Relaxed crystal structures

Ba2CoSbO6 (Amm2), relaxed in r2SCAN+U:
{"group": "Amm2", "cell": {"a": 18.986, "b": 5.851, "c": 9.914}, "sites": [["Ba", "2a", 0, 0, 0], ["Ba", "2b", 0.5, 0, 0.3034], ["Ba", "4c", 0.1093, 0, 0.3276], ["Ba", "4c", 0.2436, 0, 0.6532], ["Ba", "4c", 0.3734, 0, 0.9761], ["Co", "4c", 0.0658, 0, 0.6684], ["Co", "4c", 0.3033, 0, 0.3171], ["Sb", "4c", 0.1871, 0, 0.9896], ["Sb", "4c", 0.425, 0, 0.6394], ["O", "2a", 0, 0, 0.5181], ["O", "2b", 0.5, 0, 0.7894], ["O", "4c", 0.1292, 0, 0.8228], ["O", "4c", 0.2502, 0, 0.1622], ["O", "4c", 0.3739, 0, 0.4674], ["O", "4d", 0, 0.2294, 0.7472], ["O", "4e", 0.5, 0.2207, 0.5626], ["O", "8f", 0.1287, 0.2399, 0.072], ["O", "8f", 0.2514, 0.2385, 0.912], ["O", "8f", 0.3736, 0.2475, 0.7223]]}
